Relaxed surfaces of Y4Ge5Si2 (C2221)

Miller indices refer to the conventional cell with roughly a = 5.8 Å, b = 13.7 Å, c = 11.5 Å. A slab's termination, or an adsorbate's site, needn't be the most stable one. Unless it was free, the lattice is the bulk crystal's, which may come from another functional.

A (110) slab with Ge8Y4 beyond the crystal's formula (28 Ge, 8 Si and 20 Y atoms), relaxed in r2SCAN:
56
Lattice="7.3767 0 0 0 11.6161 0 0 0 27.8035" pbc="T T F"
Ge 1.373 10.139 7.795
Ge 5.116 0.144 7.87
Ge 1.445 4.286 7.955
Ge 5.084 5.834 7.969
Y 2.449 1.389 8.618
Y 6.214 2.962 8.635
Y 6.193 8.709 8.613
Y 2.494 7.172 8.706
Ge 3.554 10.04 8.875
Si 7.237 5.867 8.98
Si 7.189 11.598 9.001
Ge 3.561 4.145 9.245
Ge 0.311 1.488 10.874
Ge 0.062 7.507 10.972
Ge 4.376 8.724 10.954
Y 1.452 10.192 11.213
Y 5.066 11.583 11.209
Y 1.324 4.38 11.271
Y 5.057 5.801 11.265
Ge 2.743 1.719 11.494
Ge 5.623 2.892 11.458
Ge 2.441 7.26 11.649
Ge 6.515 9.735 12.974
Si 2.898 0.062 13.431
Ge 6.66 4.284 13.428
Si 2.844 5.665 13.515
Y 0.233 1.369 13.845
Y 3.999 2.874 13.913
Y 3.915 8.682 13.89
Y 0.304 7.177 13.959
Si 5.069 11.473 14.289
Si 5.015 5.87 14.372
Ge 1.253 10.092 14.376
Ge 1.398 3.927 14.829
Ge 5.472 1.452 16.154
Ge 5.171 7.527 16.309
Ge 2.291 8.7 16.346
Y 6.589 10.189 16.533
Y 2.857 11.61 16.538
Y 6.462 4.384 16.591
Y 2.848 5.775 16.594
Ge 0.475 1.699 16.831
Ge 3.538 2.916 16.85
Ge 0.226 7.296 16.929
Ge 4.352 9.953 18.559
Si 0.677 0.059 18.823
Si 0.724 5.79 18.803
Ge 4.36 4.232 18.928
Y 5.42 1.364 19.097
Y 1.72 2.901 19.19
Y 5.465 7.197 19.185
Y 1.699 8.77 19.169
Ge 2.829 0.026 19.835
Ge 6.468 10.094 19.849
Ge 2.797 5.952 19.934
Ge 6.541 4.331 20.009

A (110) slab with Ge14Y8 beyond the crystal's formula (54 Ge, 16 Si and 40 Y atoms), relaxed in r2SCAN:
110
Lattice="11.6161 0 0 0 14.7535 0 0 0 29.4607" pbc="T T F"
Ge 7.362 2.08 8.73
Ge 8.857 5.549 8.719
Ge 7.356 9.461 8.732
Ge 8.928 12.954 8.726
Ge 1.194 2.101 8.763
Ge 3.078 5.86 8.83
Ge 3.232 13.091 8.763
Ge 3.094 3.518 9.393
Y 10.173 0.867 9.513
Y 10.088 8.147 9.523
Y 4.492 0.918 9.581
Y 5.952 4.596 9.564
Y 0.085 4.705 9.564
Y 4.484 8.303 9.647
Ge 2.889 10.836 9.569
Y 5.968 11.973 9.566
Y 0.127 12.11 9.606
Ge 7.24 7.22 9.677
Ge 1.339 7.477 9.682
Ge 1.46 14.626 9.669
Ge 7.284 14.593 9.669
Ge 8.981 3.512 10.13
Ge 9.054 10.868 10.096
Ge 4.416 3.08 11.653
Si 0.124 6.805 11.724
Ge 4.462 10.449 11.651
Si 5.897 14.202 11.718
Si 5.893 6.827 11.755
Si 0.139 14.201 11.769
Y 1.543 2.073 12.019
Y 2.982 5.701 12.018
Y 8.823 5.772 12.039
Y 1.55 9.441 12.015
Y 3.009 13.067 12.031
Y 8.847 13.152 12.025
Y 7.306 2.037 12.102
Y 7.33 9.408 12.097
Ge 10.206 1.255 12.426
Ge 10.233 8.65 12.391
Si 0.016 4.57 12.476
Si 0.003 11.952 12.472
Si 5.987 4.683 12.606
Si 6.016 12.065 12.596
Ge 4.153 0.904 12.91
Ge 4.13 8.275 12.937
Ge 1.597 11.589 14.327
Ge 8.906 0.168 14.421
Ge 1.596 4.22 14.352
Ge 8.916 7.527 14.443
Ge 7.734 4.488 14.461
Ge 7.744 11.879 14.471
Y 10.363 3.082 14.718
Y 4.553 3.218 14.748
Y 0.152 6.843 14.683
Y 10.361 10.462 14.713
Y 4.555 10.598 14.743
Y 0.146 14.222 14.709
Y 5.96 6.837 14.778
Y 5.954 14.211 14.752
Ge 1.935 1.801 14.989
Ge 3.108 6.152 15.018
Ge 1.926 9.192 15
Ge 3.098 13.512 15.039
Ge 7.405 2.091 15.133
Ge 7.404 9.46 15.108
Ge 9.938 5.405 16.524
Ge 9.961 12.776 16.55
Si 0.208 1.615 16.864
Si 0.179 8.996 16.855
Si 5.811 1.728 16.988
Si 5.824 9.11 16.984
Ge 4.398 12.425 17.035
Ge 4.425 5.029 17.069
Y 3.039 0.528 17.435
Y 8.817 0.613 17.43
Y 7.358 4.239 17.445
Y 1.522 4.272 17.364
Y 3.015 7.908 17.421
Y 8.79 7.979 17.443
Y 1.498 11.643 17.359
Y 7.351 11.607 17.442
Si 0.085 6.853 17.706
Si 5.932 6.875 17.737
Si 0.089 14.231 17.742
Si 5.947 14.233 17.692
Ge 10.271 3.231 17.81
Ge 10.224 10.6 17.808
Ge 3.173 10.168 19.33
Ge 3.246 2.812 19.364
Y 10.292 5.377 19.814
Ge 7.147 6.203 19.779
Ge 1.432 6.46 19.784
Ge 1.476 13.841 19.791
Ge 7.268 13.807 19.791
Y 5.935 1.57 19.855
Y 0.16 1.707 19.895
Ge 8.697 2.844 19.892
Y 4.28 5.533 19.938
Y 5.893 8.975 19.897
Y 0.144 9.083 19.896
Y 4.365 12.813 19.948
Y 10.3 12.762 19.879
Ge 8.902 10.162 20.068
Ge 8.886 7.82 20.63
Ge 9.04 0.589 20.698
Ge 3.12 0.726 20.734
Ge 1.548 4.219 20.729
Ge 3.049 8.131 20.742
Ge 1.554 11.6 20.731
Ge 7.003 11.578 20.698

A (110) slab with Ge9Y4 beyond the crystal's formula (54 Ge, 18 Si and 40 Y atoms), relaxed in r2SCAN:
112
Lattice="11.6161 0 0 0 14.7535 0 0 0 27.8035" pbc="T T F"
Ge 10.15 6.005 7.785
Ge 10.119 13.383 7.792
Ge 4.297 5.93 7.946
Ge 0.149 9.636 7.861
Si 0.172 2.283 8.036
Ge 5.831 2.294 7.969
Ge 5.832 9.672 7.966
Ge 4.282 13.312 7.955
Y 2.946 1.174 8.636
Y 8.703 1.178 8.621
Y 1.396 4.917 8.617
Y 2.965 8.539 8.633
Y 8.711 8.558 8.61
Y 1.39 12.307 8.615
Y 7.174 4.881 8.703
Y 7.169 12.263 8.707
Ge 10.042 3.806 8.835
Ge 10.043 11.2 8.867
Si 5.861 0.141 8.985
Si 11.608 0.188 8.968
Si 5.868 7.519 8.98
Si 11.599 7.565 8.999
Ge 4.154 3.819 9.248
Ge 4.146 11.196 9.247
Ge 8.733 3.009 10.949
Ge 1.492 7.068 10.868
Ge 8.724 10.379 10.948
Ge 1.474 14.445 10.878
Ge 7.506 7.315 10.968
Ge 7.503 14.69 10.977
Y 11.588 2.31 11.216
Y 10.192 5.923 11.207
Y 11.584 9.689 11.206
Y 10.191 13.299 11.21
Y 5.805 2.322 11.266
Y 4.381 6.055 11.267
Y 5.801 9.699 11.266
Y 4.375 13.432 11.271
Ge 2.9 1.733 11.475
Ge 1.709 4.645 11.503
Ge 2.891 9.134 11.457
Ge 1.714 12.017 11.495
Ge 7.262 4.935 11.646
Ge 7.26 12.312 11.651
Ge 9.724 0.861 12.963
Ge 9.732 8.239 12.965
Ge 4.285 0.713 13.434
Si 0.059 4.475 13.435
Ge 4.283 8.09 13.428
Si 0.058 11.854 13.431
Si 5.661 4.537 13.513
Si 5.662 11.911 13.516
Y 1.367 7.143 13.841
Y 2.872 3.379 13.916
Y 8.68 3.461 13.888
Y 2.872 10.756 13.915
Y 8.68 10.838 13.889
Y 1.368 14.518 13.851
Y 7.176 7.075 13.953
Y 7.175 14.45 13.962
Si 11.469 2.303 14.29
Si 11.47 9.683 14.287
Si 5.867 2.365 14.368
Ge 10.094 6.127 14.369
Si 5.866 9.74 14.372
Ge 10.091 13.503 14.375
Ge 3.916 5.979 14.84
Ge 3.923 13.355 14.838
Ge 1.453 1.905 16.157
Ge 1.451 9.282 16.153
Ge 7.517 2.195 16.301
Ge 8.708 5.107 16.329
Ge 7.522 9.577 16.308
Ge 8.699 12.459 16.346
Y 10.189 0.785 16.537
Y 11.613 4.518 16.538
Y 10.183 8.161 16.533
Y 11.609 11.894 16.537
Y 4.384 0.917 16.597
Y 5.78 4.53 16.587
Y 4.383 8.294 16.593
Y 5.776 11.905 16.598
Ge 1.695 6.904 16.827
Ge 1.698 14.278 16.836
Ge 2.925 3.831 16.855
Ge 7.282 7.149 16.925
Ge 2.916 11.214 16.856
Ge 7.3 14.525 16.936
Ge 9.962 3.021 18.555
Ge 9.954 10.398 18.556
Si 0.053 6.699 18.819
Si 5.8 6.652 18.836
Si 5.791 14.028 18.804
Si 0.06 14.074 18.823
Ge 4.235 10.394 18.936
Ge 4.233 3.034 18.968
Y 1.366 1.959 19.1
Y 1.361 9.331 19.097
Y 7.204 1.923 19.187
Y 2.895 5.662 19.182
Y 8.754 5.666 19.168
Y 7.198 9.287 19.188
Y 2.903 13.036 19.194
Y 8.773 13.054 19.17
Ge 0.023 4.546 19.834
Si 5.98 4.557 19.768
Ge 10.09 8.281 19.849
Ge 0.024 11.922 19.837
Ge 10.105 0.91 19.857
Ge 5.957 11.958 19.942
Ge 4.342 0.835 20.018
Ge 4.311 8.211 20.012

A (110) slab with Ge6Y4 beyond the crystal's formula (26 Ge, 8 Si and 20 Y atoms), relaxed in r2SCAN:
54
Lattice="7.3767 0 0 0 11.6161 0 0 0 26.838" pbc="T T F"
Ge 0.225 7.344 7.377
Ge 4.095 8.897 7.416
Ge 0.169 1.286 7.636
Y 1.432 10.193 8.183
Y 5 0.025 8.302
Ge 5.941 3.103 8.261
Y 1.282 4.38 8.324
Y 5.152 6.038 8.292
Ge 2.475 7.186 8.263
Ge 2.506 1.564 8.38
Ge 6.17 8.949 8.809
Si 2.867 5.807 10.345
Si 2.819 0.104 10.418
Ge 6.597 4.396 10.365
Y 0.19 1.501 10.735
Y 3.956 2.954 10.722
Y 3.877 8.781 10.699
Y 0.276 7.247 10.785
Ge 1.015 10.151 11.092
Si 5.051 11.574 11.185
Si 4.976 5.953 11.305
Ge 1.378 4.109 11.615
Ge 5.436 1.553 13.028
Ge 5.164 7.676 13.143
Ge 2.11 8.852 13.08
Y 2.815 0.096 13.394
Y 6.447 4.503 13.442
Y 2.819 5.904 13.444
Y 6.564 10.311 13.396
Ge 0.469 1.868 13.695
Ge 3.523 3.044 13.758
Ge 0.197 7.361 13.81
Ge 4.256 9.917 15.223
Si 0.657 0.144 15.533
Ge 4.619 4.343 15.746
Si 0.583 5.766 15.653
Y 5.357 1.439 16.053
Y 1.756 2.973 16.139
Y 5.443 7.309 16.103
Y 1.678 8.762 16.116
Si 2.815 5.912 16.419
Ge 6.414 10.204 16.473
Si 2.766 11.615 16.493
Ge 6.84 3.141 18.029
Y 0.482 0.229 18.546
Y 0.634 5.833 18.536
Ge 3.128 7.372 18.458
Y 4.352 10.188 18.514
Ge 3.159 1.378 18.575
Ge 7.07 8.911 18.577
Y 4.202 4.385 18.655
Ge 5.464 7.094 19.202
Ge 1.539 3.089 19.422
Ge 5.409 1.535 19.461

A (110) slab with Ge beyond the crystal's formula (26 Ge, 10 Si and 20 Y atoms), relaxed in r2SCAN:
56
Lattice="7.3767 0 0 0 11.6161 0 0 0 27.8035" pbc="T T F"
Ge 1.373 10.129 7.785
Si 5.097 0.173 8.032
Ge 1.443 4.289 7.951
Ge 5.083 5.833 7.969
Y 2.458 1.399 8.612
Y 6.204 2.949 8.635
Y 6.198 8.707 8.622
Y 2.494 7.171 8.703
Ge 3.57 10.046 8.837
Si 7.236 5.864 8.981
Si 7.19 11.608 8.969
Ge 3.558 4.15 9.249
Ge 0.31 1.476 10.875
Ge 4.366 8.734 10.947
Ge 0.064 7.504 10.972
Y 1.457 10.192 11.208
Y 5.067 11.59 11.215
Y 1.32 4.378 11.268
Y 5.054 5.805 11.265
Ge 2.731 1.709 11.501
Ge 5.649 2.901 11.478
Ge 2.443 7.26 11.647
Ge 6.512 9.713 12.947
Si 2.902 0.058 13.437
Ge 6.669 4.286 13.438
Si 2.838 5.656 13.516
Y 0.235 1.367 13.847
Y 3.998 2.872 13.915
Y 3.915 8.68 13.888
Y 0.302 7.175 13.956
Si 5.076 11.464 14.287
Si 5.012 5.866 14.367
Ge 1.244 10.094 14.365
Ge 1.402 3.904 14.856
Ge 5.471 1.452 16.156
Ge 5.183 7.517 16.302
Ge 2.264 8.709 16.326
Y 6.593 10.186 16.536
Y 2.859 11.613 16.539
Y 6.456 4.384 16.596
Y 2.846 5.782 16.588
Ge 0.473 1.696 16.831
Ge 3.548 2.926 16.856
Ge 0.227 7.284 16.929
Ge 4.356 9.958 18.554
Si 0.678 0.056 18.822
Si 0.724 5.8 18.835
Ge 4.344 4.238 18.966
Y 5.42 1.363 19.101
Y 1.715 2.899 19.182
Y 5.456 7.207 19.191
Y 1.71 8.757 19.168
Ge 2.831 0.025 19.834
Si 2.817 5.982 19.771
Ge 6.47 10.097 19.853
Ge 6.541 4.321 20.019

A (110) slab with Ge12Y8 beyond the crystal's formula (52 Ge, 16 Si and 40 Y atoms), relaxed in r2SCAN:
108
Lattice="11.6161 0 0 0 14.7535 0 0 0 29.4607" pbc="T T F"
Ge 7.326 2.092 8.745
Ge 8.817 5.526 8.723
Ge 7.35 9.426 8.718
Ge 8.98 12.959 8.74
Ge 3.035 5.868 8.811
Ge 1.142 2.069 8.864
Ge 3.036 3.533 9.395
Y 10.166 0.854 9.51
Y 10.062 8.124 9.518
Y 5.915 4.599 9.569
Y 0.059 4.713 9.552
Y 6.048 11.885 9.611
Y 0.139 12.071 9.648
Ge 7.213 14.554 9.553
Y 4.432 0.985 9.657
Ge 7.213 7.206 9.687
Ge 1.313 7.508 9.672
Y 4.44 8.304 9.652
Ge 3.099 11.072 9.71
Ge 1.578 14.557 9.7
Ge 8.969 3.497 10.148
Ge 9.046 10.855 10.09
Ge 4.379 3.091 11.669
Si 0.1 6.817 11.716
Ge 4.446 10.425 11.668
Si 0.14 14.204 11.743
Si 5.845 14.188 11.677
Si 5.866 6.819 11.76
Y 1.515 2.075 12.035
Y 2.956 5.71 12.011
Y 8.799 5.771 12.036
Y 1.56 9.452 12.012
Y 3.012 13.075 12.045
Y 8.824 13.148 12.018
Y 7.262 2.022 12.088
Y 7.316 9.397 12.103
Ge 10.166 1.248 12.413
Ge 10.223 8.669 12.377
Si 11.606 4.58 12.468
Si 11.599 11.966 12.491
Si 5.973 4.678 12.612
Si 6.002 12.069 12.604
Ge 4.13 0.917 12.951
Ge 4.115 8.255 12.955
Ge 1.574 4.239 14.338
Ge 1.593 11.587 14.332
Ge 8.89 0.16 14.398
Ge 8.894 7.533 14.428
Ge 7.722 4.497 14.471
Ge 7.695 11.849 14.452
Y 10.341 3.081 14.715
Y 0.132 6.849 14.678
Y 10.344 10.458 14.708
Y 4.533 10.599 14.746
Y 0.136 14.22 14.703
Y 4.536 3.222 14.753
Y 5.94 6.831 14.783
Y 5.944 14.214 14.758
Ge 1.887 1.83 15.009
Ge 3.086 6.147 15.033
Ge 1.914 9.183 14.989
Ge 7.401 2.093 15.129
Ge 7.382 9.441 15.123
Ge 3.082 13.52 15.063
Ge 9.923 5.425 16.505
Ge 9.938 12.763 16.51
Si 0.165 9.002 16.849
Si 0.194 1.611 16.857
Si 5.791 1.714 16.97
Si 5.798 9.099 16.993
Ge 4.358 12.432 17.047
Ge 4.415 5.011 17.084
Y 3.016 0.532 17.443
Y 8.82 0.605 17.416
Y 7.368 4.228 17.448
Y 1.508 4.283 17.358
Y 2.991 7.909 17.424
Y 8.764 7.969 17.45
Y 7.323 11.605 17.426
Y 1.454 11.658 17.373
Si 0.058 6.861 17.701
Si 5.908 6.863 17.745
Si 5.948 14.23 17.718
Ge 10.254 3.255 17.793
Ge 10.187 10.589 17.792
Si 0.037 14.246 17.784
Ge 3.161 10.183 19.313
Ge 3.238 2.825 19.371
Y 5.947 1.609 19.812
Y 0.24 1.795 19.849
Ge 8.907 2.608 19.751
Y 10.248 5.375 19.809
Ge 7.122 6.172 19.789
Ge 1.405 6.474 19.774
Y 10.24 12.695 19.803
Ge 7.386 13.877 19.76
Y 4.254 5.556 19.942
Y 5.868 8.967 19.909
Y 0.107 9.081 19.891
Ge 1.405 13.879 19.908
Y 4.358 12.826 19.951
Ge 8.844 10.147 20.066
Ge 8.843 7.812 20.65
Ge 6.95 11.611 20.597
Ge 3.172 0.721 20.721
Ge 1.542 4.254 20.742
Ge 3.009 8.153 20.738
Ge 1.518 11.588 20.716

A (110) slab with Si6Y4 beyond the crystal's formula (20 Ge, 14 Si and 20 Y atoms), relaxed in r2SCAN:
54
Lattice="7.3767 0 0 0 11.6161 0 0 0 26.838" pbc="T T F"
Ge 0.292 7.286 7.436
Ge 4.043 8.853 7.456
Ge 0.195 1.365 7.633
Y 1.431 10.197 8.208
Y 4.988 0.05 8.306
Y 1.28 4.368 8.316
Y 5.14 6.031 8.29
Si 5.988 3.097 8.382
Si 2.463 7.227 8.379
Si 2.449 1.502 8.482
Ge 6.165 8.941 8.782
Si 2.876 5.829 10.31
Si 2.809 0.105 10.431
Ge 6.594 4.401 10.36
Y 0.187 1.51 10.742
Y 3.952 2.951 10.696
Y 3.877 8.781 10.705
Y 0.281 7.252 10.784
Ge 1.008 10.154 11.108
Si 5.05 11.576 11.184
Si 4.975 5.956 11.304
Ge 1.381 4.136 11.588
Ge 5.431 1.557 13.022
Ge 5.17 7.678 13.139
Ge 2.115 8.854 13.085
Y 2.811 0.097 13.401
Y 6.452 4.502 13.433
Y 2.823 5.905 13.437
Y 6.559 10.311 13.405
Ge 0.463 1.869 13.699
Ge 3.519 3.046 13.753
Ge 0.202 7.365 13.816
Ge 4.253 9.944 15.25
Si 0.659 0.148 15.534
Ge 4.626 4.346 15.729
Si 0.584 5.768 15.654
Y 5.353 1.444 16.054
Y 1.756 2.973 16.133
Y 5.446 7.318 16.096
Y 1.682 8.759 16.142
Si 2.825 5.913 16.407
Si 2.758 0.021 16.527
Ge 6.417 10.209 16.478
Ge 6.845 3.133 18.056
Si 3.185 7.31 18.356
Y 0.494 0.223 18.548
Si 3.17 1.419 18.459
Y 0.645 5.858 18.532
Si 7.023 8.905 18.456
Y 4.353 10.176 18.522
Y 4.203 4.389 18.63
Ge 5.438 7.173 19.205
Ge 5.342 1.478 19.402
Ge 1.591 3.045 19.382

A (110) slab with Si6Y4 beyond the crystal's formula (20 Ge, 14 Si and 20 Y atoms), relaxed in r2SCAN:
54
Lattice="7.3767 0 0 0 11.6161 0 0 0 26.838" pbc="T T F"
Ge 0.296 7.284 7.431
Ge 4.044 8.848 7.447
Si 0.209 1.303 7.76
Ge 5.981 3.073 8.223
Y 1.418 10.202 8.206
Y 5.007 0.033 8.301
Y 1.3 4.378 8.325
Y 5.145 6.044 8.285
Si 2.463 7.228 8.38
Si 2.444 1.507 8.474
Ge 6.166 8.932 8.776
Ge 6.579 4.394 10.348
Si 2.885 5.834 10.309
Si 2.813 0.108 10.427
Y 3.949 2.95 10.705
Y 3.88 8.792 10.7
Y 0.193 1.511 10.754
Y 0.284 7.251 10.781
Ge 1.017 10.159 11.117
Si 5.048 11.588 11.184
Si 4.983 5.962 11.306
Ge 1.375 4.154 11.571
Ge 5.432 1.559 13.03
Ge 5.164 7.692 13.137
Ge 2.122 8.857 13.089
Y 2.81 0.102 13.402
Y 6.454 4.509 13.433
Y 2.823 5.91 13.436
Y 6.557 10.317 13.405
Ge 0.47 1.884 13.701
Ge 3.512 3.048 13.749
Ge 0.202 7.367 13.808
Ge 4.259 9.962 15.267
Si 0.65 0.154 15.532
Ge 4.617 4.351 15.721
Si 0.586 5.78 15.654
Y 5.349 1.443 16.057
Y 1.754 2.984 16.138
Y 5.44 7.32 16.084
Y 1.685 8.758 16.133
Si 2.821 5.916 16.411
Si 2.748 0.026 16.529
Ge 6.431 10.202 16.49
Ge 6.845 3.124 18.062
Si 3.19 7.315 18.364
Si 3.171 1.42 18.458
Y 0.627 5.842 18.537
Y 4.334 10.186 18.513
Y 0.489 0.236 18.553
Y 4.215 4.394 18.632
Ge 7.029 8.881 18.615
Si 5.425 7.111 19.078
Ge 5.337 1.476 19.407
Ge 1.589 3.04 19.391

A (110) slab with Ge2Si14Y8 beyond the crystal's formula (42 Ge, 30 Si and 40 Y atoms), relaxed in r2SCAN:
112
Lattice="11.6161 0 0 0 14.7535 0 0 0 27.8035" pbc="T T F"
Ge 4.306 5.938 7.921
Si 0.197 2.284 8.015
Si 10.089 6.02 7.956
Si 0.212 9.667 8.021
Si 10.082 13.398 7.969
Si 5.852 2.298 8.091
Si 5.871 9.67 8.079
Si 4.268 13.332 8.075
Y 2.956 1.15 8.632
Y 8.682 1.179 8.628
Y 1.405 4.918 8.619
Y 2.97 8.55 8.642
Y 8.693 8.56 8.621
Y 1.422 12.308 8.624
Y 7.191 4.891 8.688
Y 7.197 12.264 8.7
Ge 10.054 3.809 8.773
Ge 10.065 11.187 8.787
Si 5.859 0.138 8.924
Si 0.02 0.171 8.914
Si 0.017 7.553 8.913
Si 5.866 7.537 8.972
Ge 4.178 3.808 9.218
Ge 4.206 11.205 9.202
Ge 8.748 3.04 10.938
Ge 1.464 7.077 10.868
Ge 8.749 10.399 10.945
Ge 1.45 14.462 10.891
Ge 7.504 7.319 10.985
Ge 7.479 14.683 10.983
Y 11.592 2.311 11.205
Y 10.187 5.914 11.2
Y 11.599 9.688 11.206
Y 10.184 13.29 11.205
Y 5.816 2.322 11.27
Y 4.371 6.05 11.256
Y 5.814 9.701 11.27
Y 4.373 13.435 11.274
Ge 2.911 1.732 11.47
Ge 1.678 4.67 11.516
Ge 2.909 9.086 11.494
Ge 1.684 12.044 11.519
Ge 7.25 4.937 11.642
Ge 7.261 12.311 11.651
Ge 9.649 0.883 12.881
Ge 9.7 8.245 12.923
Si 0.045 4.466 13.449
Si 0.051 11.85 13.448
Ge 4.274 0.705 13.454
Si 5.636 4.558 13.528
Ge 4.285 8.056 13.458
Si 5.648 11.924 13.521
Y 1.354 7.144 13.839
Y 2.861 3.377 13.914
Y 8.669 3.463 13.89
Y 2.872 10.758 13.915
Y 8.68 10.836 13.889
Y 1.363 14.521 13.851
Y 7.171 7.072 13.953
Y 7.162 14.45 13.965
Si 11.444 2.281 14.276
Ge 10.082 6.135 14.349
Si 11.456 9.67 14.282
Ge 10.093 13.538 14.346
Si 5.853 2.374 14.354
Si 5.859 9.743 14.356
Ge 3.841 5.957 14.923
Ge 3.892 13.349 14.88
Ge 1.442 1.903 16.162
Ge 1.453 9.283 16.153
Ge 7.486 2.17 16.288
Ge 8.719 5.108 16.333
Ge 7.492 9.549 16.285
Ge 8.717 12.507 16.309
Y 10.179 0.79 16.548
Y 0.008 4.518 16.534
Y 10.181 8.158 16.529
Y 0.006 11.892 16.533
Y 4.379 0.926 16.603
Y 5.784 4.529 16.598
Y 4.376 8.303 16.598
Y 5.791 11.905 16.597
Ge 1.671 6.91 16.821
Ge 1.696 14.274 16.819
Ge 2.94 3.8 16.865
Ge 7.258 7.131 16.912
Ge 2.941 11.194 16.859
Ge 7.272 14.517 16.936
Ge 9.986 3.032 18.586
Ge 10.014 10.388 18.602
Si 0.058 14.057 18.832
Si 0.05 6.702 18.88
Si 5.828 6.669 18.89
Si 5.825 14.04 18.89
Ge 4.245 3.031 19.031
Ge 4.257 10.407 19.017
Y 1.383 1.949 19.115
Y 1.389 9.329 19.104
Y 7.213 1.921 19.184
Y 2.874 5.661 19.176
Y 8.764 5.69 19.171
Y 7.23 9.285 19.18
Y 2.885 13.033 19.183
Y 8.778 13.043 19.162
Si 0.044 4.542 19.713
Si 10.076 8.261 19.728
Si 0.063 11.923 19.725
Si 4.281 0.82 19.847
Si 6.005 4.556 19.788
Si 4.274 8.196 19.835
Si 6.02 11.926 19.783
Ge 10.114 0.901 19.883

A (110) slab with Si8Y4 beyond the crystal's formula (20 Ge, 16 Si and 20 Y atoms), relaxed in r2SCAN:
56
Lattice="7.3767 0 0 0 11.6161 0 0 0 27.8035" pbc="T T F"
Si 5.089 0.205 8.02
Si 1.357 10.089 7.963
Si 1.421 4.271 8.071
Si 5.087 5.871 8.073
Y 2.448 1.421 8.622
Y 6.22 2.964 8.64
Y 6.198 8.692 8.627
Y 2.493 7.194 8.696
Ge 3.567 10.061 8.785
Si 7.204 0.021 8.914
Si 7.238 5.861 8.926
Ge 3.555 4.203 9.195
Ge 0.296 1.447 10.888
Ge 4.346 8.749 10.943
Ge 0.07 7.482 10.977
Y 1.463 10.184 11.204
Y 5.066 11.596 11.208
Y 1.324 4.371 11.27
Y 5.055 5.815 11.266
Ge 2.709 1.682 11.519
Ge 5.67 2.912 11.487
Ge 2.444 7.255 11.647
Ge 6.497 9.664 12.892
Si 2.908 0.049 13.45
Ge 6.688 4.281 13.461
Si 2.823 5.638 13.527
Y 0.232 1.357 13.848
Y 3.999 2.866 13.913
Y 3.914 8.674 13.891
Y 0.305 7.165 13.955
Ge 1.225 10.089 14.342
Si 5.091 11.446 14.276
Si 5.006 5.857 14.354
Ge 1.416 3.855 14.912
Ge 5.47 1.447 16.156
Ge 5.204 7.49 16.285
Ge 2.243 8.72 16.317
Y 2.858 0.007 16.537
Y 6.59 10.179 16.534
Y 6.45 4.376 16.6
Y 2.848 5.788 16.596
Ge 0.467 1.674 16.826
Ge 3.567 2.941 16.861
Ge 0.24 7.255 16.916
Ge 4.358 10.011 18.609
Si 0.675 0.053 18.877
Si 0.71 5.829 18.89
Ge 4.347 4.253 19.019
Y 5.421 1.386 19.108
Y 1.716 2.883 19.177
Y 5.465 7.229 19.181
Y 1.693 8.772 19.163
Si 2.827 0.063 19.731
Si 6.492 10.079 19.732
Si 6.556 4.281 19.84
Si 2.824 6.013 19.784

A (110) slab with Si2 beyond the crystal's formula (50 Ge, 22 Si and 40 Y atoms), relaxed in r2SCAN:
112
Lattice="11.6161 0 0 0 14.7535 0 0 0 27.8035" pbc="T T F"
Ge 10.134 6.005 7.782
Ge 10.123 13.387 7.786
Ge 4.298 5.936 7.935
Ge 4.288 13.312 7.941
Si 0.179 2.28 8.034
Si 0.173 9.659 8.029
Ge 5.832 9.671 7.967
Si 5.852 2.296 8.094
Y 2.95 1.17 8.636
Y 8.685 1.189 8.62
Y 1.404 4.916 8.618
Y 2.952 8.55 8.633
Y 8.709 8.554 8.619
Y 1.394 12.298 8.616
Y 7.176 4.874 8.695
Y 7.168 12.267 8.702
Ge 10.049 3.806 8.828
Ge 10.042 11.186 8.832
Si 5.857 0.157 8.973
Si 11.604 0.188 8.975
Si 5.867 7.517 8.982
Si 11.612 7.565 8.965
Ge 4.177 3.805 9.215
Ge 4.15 11.201 9.25
Ge 8.741 3.019 10.949
Ge 1.479 7.073 10.871
Ge 8.731 10.39 10.945
Ge 1.479 14.451 10.877
Ge 7.506 7.314 10.973
Ge 7.505 14.694 10.982
Y 11.591 2.309 11.214
Y 10.192 5.92 11.204
Y 11.589 9.69 11.213
Y 10.19 13.296 11.208
Y 5.81 2.32 11.273
Y 4.374 6.049 11.261
Y 5.804 9.699 11.264
Y 4.376 13.435 11.269
Ge 2.903 1.751 11.468
Ge 1.697 4.655 11.508
Ge 2.901 9.112 11.474
Ge 1.702 12.03 11.504
Ge 7.257 4.934 11.643
Ge 7.258 12.315 11.647
Ge 9.706 0.864 12.944
Ge 9.718 8.241 12.951
Ge 4.279 0.71 13.438
Si 0.055 4.475 13.439
Ge 4.285 8.08 13.434
Si 0.054 11.853 13.439
Si 5.656 4.542 13.518
Si 5.655 11.915 13.515
Y 1.364 7.143 13.843
Y 1.366 14.519 13.85
Y 2.87 3.379 13.916
Y 8.678 3.461 13.888
Y 2.87 10.757 13.915
Y 8.678 10.837 13.888
Y 7.174 7.075 13.954
Y 7.172 14.45 13.961
Si 11.464 2.298 14.286
Si 11.463 9.678 14.289
Si 5.863 2.365 14.364
Ge 10.087 6.13 14.365
Si 5.862 9.74 14.364
Ge 10.093 13.513 14.37
Ge 3.898 5.976 14.86
Ge 3.91 13.353 14.853
Ge 1.449 1.906 16.161
Ge 1.45 9.279 16.156
Ge 7.505 2.185 16.296
Ge 8.711 5.089 16.335
Ge 7.51 9.563 16.299
Ge 8.709 12.481 16.329
Y 10.183 0.791 16.543
Y 0.002 4.519 16.531
Y 10.184 8.158 16.535
Y 11.612 11.895 16.539
Y 4.384 0.92 16.599
Y 5.783 4.531 16.589
Y 4.382 8.297 16.596
Y 5.78 11.904 16.591
Ge 1.697 6.9 16.821
Ge 1.698 14.28 16.831
Ge 2.933 3.821 16.855
Ge 7.287 7.143 16.926
Ge 2.923 11.203 16.858
Ge 7.287 14.52 16.932
Ge 9.985 3.035 18.588
Ge 9.958 10.392 18.553
Si 0.048 6.683 18.831
Si 5.795 6.652 18.829
Si 5.804 14.029 18.838
Si 0.059 14.077 18.821
Ge 4.241 3.034 18.976
Ge 4.234 10.407 18.971
Y 1.368 1.966 19.108
Y 1.359 9.326 19.102
Y 7.212 1.924 19.186
Y 2.877 5.651 19.183
Y 8.758 5.67 19.168
Y 7.202 9.295 19.188
Y 2.901 13.039 19.184
Y 8.76 13.044 19.17
Si 0.044 4.544 19.71
Si 5.988 4.56 19.769
Ge 0.024 11.922 19.836
Si 5.981 11.934 19.774
Ge 10.106 0.904 19.868
Ge 10.096 8.282 19.862
Ge 4.326 0.835 20.021
Ge 4.315 8.207 20.017
